Relaxed structures: Ag2Au2SnPbO4

Biaxial strain was applied to Ag2Au2SnPbO4 in the (001) plane. Positive strain is tensile. Indices refer to the conventional cell of the ordered crystal (C2). The atoms and the rest of the lattice relaxed, so that the only stress is the imposed one.

Ag2Au2SnPbO4 (C2), -1% biaxial strain in the (001) plane, relaxed in r2SCAN:
{"group": "C2", "cell": {"a": 8.304, "b": 9.012, "c": 6.036, "beta": 130.48}, "sites": [["Ag", "4c", 0.2451, 0.2512, 0.745], ["Au", "4c", 0.0003, 0.9961, 0.7473], ["O", "4c", 0.1869, 0.4432, 0.4898], ["O", "4c", 0.1869, 0.5519, 0.0092], ["Pb", "2b", 0, 0.6244, 0.5], ["Sn", "2a", 0, 0.3908, 0]]}

Ag2Au2SnPbO4 (C2), -1% biaxial strain in the (001) plane, relaxed in PBEsol:
{"group": "C2", "cell": {"a": 8.269, "b": 8.778, "c": 5.962, "beta": 130.13}, "sites": [["Ag", "4c", 0.2442, 0.2508, 0.7446], ["Au", "4c", 0.0002, 0.9961, 0.7479], ["O", "4c", 0.1876, 0.4437, 0.4884], ["O", "4c", 0.1876, 0.5511, 0.0058], ["Pb", "2b", 0, 0.6323, 0.5], ["Sn", "2a", 0, 0.3842, 0]]}

Ag2Au2SnPbO4 (C2), -0.5% biaxial strain in the (001) plane, relaxed in r2SCAN:
{"group": "C2", "cell": {"a": 8.346, "b": 9.058, "c": 6.043, "beta": 130.87}, "sites": [["Ag", "4c", 0.2455, 0.2511, 0.2448], ["Au", "4c", 0.0006, 0.9961, 0.2474], ["O", "4c", 0.1871, 0.552, 0.5112], ["O", "4c", 0.1873, 0.4433, 0.9918], ["Pb", "2a", 0, 0.6234, 0], ["Sn", "2b", 0, 0.3916, 0.5]]}

Ag2Au2SnPbO4 (C2), -0.5% biaxial strain in the (001) plane, relaxed in PBEsol:
{"group": "C2", "cell": {"a": 8.311, "b": 8.823, "c": 5.969, "beta": 130.52}, "sites": [["Ag", "4c", 0.2446, 0.2507, 0.2444], ["Au", "4c", 0.0005, 0.9961, 0.2481], ["O", "4c", 0.1878, 0.5512, 0.5077], ["O", "4c", 0.188, 0.4439, 0.9904], ["Pb", "2a", 0, 0.6313, 0], ["Sn", "2b", 0, 0.385, 0.5]]}

Ag2Au2SnPbO4 (C2), +0.5% biaxial strain in the (001) plane, relaxed in r2SCAN:
{"group": "C2", "cell": {"a": 8.431, "b": 9.149, "c": 6.059, "beta": 131.66}, "sites": [["Ag", "4c", 0.2464, 0.2509, 0.7446], ["Au", "4c", 0.0011, 0.9962, 0.7477], ["O", "4c", 0.1874, 0.5521, 0.0151], ["O", "4c", 0.1882, 0.4434, 0.4957], ["Pb", "2b", 0, 0.6214, 0.5], ["Sn", "2a", 0, 0.3932, 0]]}

Ag2Au2SnPbO4 (C2), +0.5% biaxial strain in the (001) plane, relaxed in PBEsol:
{"group": "C2", "cell": {"a": 8.395, "b": 8.911, "c": 5.984, "beta": 131.32}, "sites": [["Ag", "4c", 0.2455, 0.2506, 0.7442], ["Au", "4c", 0.001, 0.996, 0.7482], ["O", "4c", 0.1882, 0.5513, 0.0116], ["O", "4c", 0.1889, 0.4441, 0.4942], ["Pb", "2b", 0, 0.6294, 0.5], ["Sn", "2a", 0, 0.3867, 0]]}

Ag2Au2SnPbO4 (C2), +1% biaxial strain in the (001) plane, relaxed in r2SCAN:
{"group": "C2", "cell": {"a": 8.473, "b": 9.194, "c": 6.069, "beta": 132.05}, "sites": [["Ag", "4c", 0.2468, 0.2508, 0.7444], ["Au", "4c", 0.0014, 0.9963, 0.7479], ["O", "4c", 0.1876, 0.5523, 0.017], ["O", "4c", 0.1888, 0.4434, 0.4977], ["Pb", "2b", 0, 0.6204, 0.5], ["Sn", "2a", 0, 0.394, 0]]}

Ag2Au2SnPbO4 (C2), +1% biaxial strain in the (001) plane, relaxed in PBEsol:
{"group": "C2", "cell": {"a": 8.436, "b": 8.956, "c": 5.993, "beta": 131.71}, "sites": [["Ag", "4c", 0.2459, 0.2505, 0.7441], ["Au", "4c", 0.0012, 0.996, 0.7483], ["O", "4c", 0.1885, 0.5514, 0.0135], ["O", "4c", 0.1893, 0.4441, 0.4961], ["Pb", "2b", 0, 0.6284, 0.5], ["Sn", "2a", 0, 0.3876, 0]]}

Ag2Au2SnPbO4 (C2), +1% biaxial strain in the (001) plane, other dimensions held, relaxed in r2SCAN:
{"group": "C2", "cell": {"a": 8.472, "b": 9.194, "c": 6.077, "beta": 131.55}, "sites": [["Ag", "4c", 0.2464, 0.2509, 0.7442], ["Au", "4c", 0.0014, 0.9963, 0.7477], ["O", "4c", 0.1884, 0.5524, 0.0164], ["O", "4c", 0.1899, 0.4434, 0.4975], ["Pb", "2b", 0, 0.6194, 0.5], ["Sn", "2a", 0, 0.3949, 0]]}

Ag2Au2SnPbO4 (C2), +1% biaxial strain in the (001) plane, other dimensions held, relaxed in PBEsol:
{"group": "C2", "cell": {"a": 8.436, "b": 8.956, "c": 6.002, "beta": 131.2}, "sites": [["Ag", "4c", 0.2455, 0.2506, 0.7439], ["Au", "4c", 0.0012, 0.996, 0.7482], ["O", "4c", 0.1894, 0.5516, 0.0131], ["O", "4c", 0.1905, 0.4439, 0.496], ["Pb", "2b", 0, 0.6271, 0.5], ["Sn", "2a", 0, 0.3886, 0]]}
